Relaxed point defects in CsCuAl2Te4 (Ima2)

Each is one defect in a periodic cell, named by the atoms that it adds and removes. Nearby atoms may have rearranged, and its site needn't be the most stable one. Unless it was free, the lattice is the bulk crystal's, which may come from another functional.

Ni in place of one Cu atom (Al12Cs6Cu5NiTe24, charge +1, atomic moments summing to 1.6 μB), loosely relaxed in r2SCAN+rVV10:
48
Lattice="0 0 11.0176 -8.2798 9.6919 5.5088 -8.2798 -9.6919 5.5088" pbc="T T T"
Te -1.509 -1.619 1.344
Te -1.57 1.642 4.12
Cu -8.29 -3.214 5.592
Cu -8.284 3.205 5.599
Cs -4.1 -4.758 6.839
Te -9.952 -4.781 6.882
Te -6.675 -1.641 6.927
Te -1.629 -1.626 6.903
Te -9.904 1.64 6.937
Cs -4.148 1.571 6.891
Te -6.613 4.773 6.883
Al -8.386 -6.428 8.16
Al -8.284 0 8.206
Al -8.166 6.417 8.174
Al -8.288 -3.236 8.299
Al -8.281 3.232 8.301
Te -6.764 -4.935 9.582
Te -9.817 -1.601 9.632
Te -6.747 1.599 9.632
Te -1.449 1.629 9.633
Te -9.8 4.931 9.585
Ni -0.028 -0.004 11.023
Cu -8.291 -6.474 11.111
Cu -8.278 -0.001 11.079
Cu -8.282 6.478 11.113
Te -15.052 1.597 12.341
Te -9.893 -4.896 12.449
Cs -12.353 -1.608 12.384
Te -6.664 -1.594 12.4
Te -9.89 1.591 12.409
Cs -4.193 1.666 12.375
Te -6.675 4.895 12.437
Al -8.283 -3.213 13.69
Al -8.277 3.214 13.695
Al -8.185 -6.408 13.796
Al -8.275 -0.002 13.801
Al -8.356 6.417 13.81
Al -16.556 -0.002 13.863
Te -6.708 -4.762 15.147
Te -14.991 -1.643 15.149
Te -9.814 -1.638 15.137
Te -6.744 1.636 15.142
Te -9.845 4.771 15.151
Cs -12.4 -1.57 17.906
Te -14.92 1.632 17.902
Cs -12.44 4.786 17.875
Al -16.547 0.003 19.152
Te -15.098 -1.612 20.674

Ni in place of one Cu atom (Al12Cs6Cu5NiTe24, atomic moments summing to 0.8 μB), loosely relaxed in r2SCAN+rVV10:
48
Lattice="0 0 11.0176 -8.2798 9.6919 5.5088 -8.2798 -9.6919 5.5088" pbc="T T T"
Ni -0.003 -0.003 0.004
Te -1.641 -1.614 1.197
Te -1.472 1.614 4.004
Cu -8.267 -3.206 5.6
Cu -8.298 3.203 5.603
Cs -4.09 -4.78 6.842
Te -9.918 -4.778 6.887
Te -6.656 -1.643 6.947
Cs -4.046 1.558 6.855
Te -6.642 4.773 6.884
Te -1.577 -1.607 7.034
Te -9.907 1.638 6.956
Al -8.277 -6.479 8.034
Al -8.28 6.475 8.038
Al -8.282 -0.005 8.205
Al -8.273 -3.257 8.314
Al -8.283 3.251 8.314
Te -6.756 -4.979 9.575
Te -9.823 -1.608 9.62
Te -6.74 1.595 9.62
Te -9.803 4.973 9.575
Te -1.587 1.636 9.751
Cu -8.279 -6.531 11.128
Cu -8.287 -0.002 11.079
Cu -8.287 6.531 11.123
Te -14.92 1.62 12.195
Te -9.881 -4.916 12.444
Cs -4.185 -4.901 12.356
Te -6.679 -1.602 12.399
Cs -12.345 -1.534 12.411
Te -9.879 1.61 12.407
Cs -4.208 1.604 12.41
Te -6.682 4.922 12.445
Al -16.549 -0.001 13.579
Al -8.289 -3.229 13.7
Al -8.268 3.233 13.707
Al -8.278 0.001 13.799
Al -8.287 -6.457 13.903
Al -8.275 6.46 13.91
Te -15.076 -1.623 15.023
Te -6.727 -4.774 15.15
Te -9.803 -1.63 15.154
Te -6.756 1.631 15.159
Te -9.835 4.776 15.153
Cs -12.511 -1.549 17.877
Te -14.982 1.604 18.047
Al -16.556 0 19.418
Te -14.969 -1.635 20.772

Ni in place of one Cu atom (Al24Cs12Cu11NiTe48, charge -1), relaxed in r2SCAN+rVV10:
96
Lattice="8.2798 9.6919 -5.5088 8.2798 -9.6919 -5.5088 -16.5596 0 -11.0176" pbc="T T T"
Ni 0.004 0 -22.016
Te -1.658 -1.66 -20.893
Al 0.003 -0.001 -19.591
Te 1.464 -1.61 -18.068
Te -1.451 1.604 -18.055
Cu -0.003 -3.191 -16.513
Cu -8.285 3.22 -16.455
Cu 0.017 3.201 -16.507
Cu -8.286 -3.224 -16.447
Te -6.609 -8.036 -15.38
Cs 4.079 -1.63 -15.267
Cs -4.104 1.647 -15.259
Cs -4.156 -4.871 -15.213
Te 1.61 -4.797 -15.172
Te -1.592 4.808 -15.172
Cs -4.13 8.246 -15.151
Te -9.887 -4.808 -15.115
Te -6.657 -1.641 -15.121
Te -1.62 -1.635 -15.148
Te -9.899 1.635 -15.112
Te 1.626 1.633 -15.147
Te 6.67 1.654 -15.132
Te -6.664 4.801 -15.136
Al -8.198 -6.5 -13.977
Al -8.349 6.494 -13.988
Al 0.021 -6.447 -13.877
Al -8.276 -0.005 -13.857
Al 0.002 0 -13.881
Al 8.274 0.003 -13.858
Al 0.013 6.45 -13.887
Al -0.004 -3.219 -13.773
Al 0.009 3.224 -13.775
Al -8.268 -3.248 -13.733
Al -8.273 3.241 -13.741
Te -6.707 -4.914 -12.46
Te 6.704 -1.579 -12.452
Te -9.825 4.909 -12.46
Te -1.534 -4.875 -12.444
Te -9.8 -1.589 -12.402
Te 1.535 -1.58 -12.43
Te -6.725 1.58 -12.432
Te -1.539 1.584 -12.444
Te 9.807 1.584 -12.414
Te 1.547 4.871 -12.438
Te -1.508 8.03 -12.423
Cu 8.248 -0.006 -10.957
Cu 0.003 -6.446 -10.948
Cu -8.269 0.002 -10.948
Cu -0.014 0.005 -10.95
Cu 0.018 6.442 -10.941
Cs -4.129 -4.851 -9.692
Cs 4.14 -1.617 -9.671
Cs -4.129 1.612 -9.689
Cs 4.151 4.904 -9.661
Cs 4.197 -8.098 -9.619
Te 1.611 -4.867 -9.608
Te 6.641 -4.887 -9.609
Te -6.646 -1.584 -9.624
Te -1.616 -1.587 -9.618
Te 9.858 -1.598 -9.648
Cs 12.408 1.45 -9.63
Te -9.876 1.597 -9.622
Te 1.606 1.586 -9.627
Te 6.648 1.59 -9.634
Te -1.614 4.866 -9.619
Te 9.904 4.876 -9.62
Te 1.613 8.039 -9.601
Al 8.282 3.23 -8.365
Al 0.004 -3.218 -8.331
Al 8.247 -3.23 -8.348
Al -0.009 3.217 -8.336
Al -0.008 -6.446 -8.212
Al -8.26 0.007 -8.233
Al -0.001 0 -8.221
Al 8.254 -0.008 -8.241
Al -0.008 6.449 -8.21
Al 8.344 6.475 -8.153
Al 8.22 -6.478 -8.144
Te -1.537 -4.785 -6.884
Te 9.803 -4.777 -6.923
Te 1.536 -1.639 -6.888
Te 6.717 -1.641 -6.898
Te -1.538 1.642 -6.892
Te 9.797 1.629 -6.917
Te -6.723 1.669 -6.91
Te 1.516 4.787 -6.88
Te 6.753 4.787 -6.918
Te 6.687 -8.026 -6.726
Cu -0.005 -3.188 -5.377
Cu 0.001 3.185 -5.368
Cs 4.142 4.817 -4.171
Cs 4.099 -1.614 -4.116
Te -1.566 -1.603 -3.97
Te 1.565 1.603 -3.969
Al 0 0 -2.515
Te 1.596 -1.667 -1.226
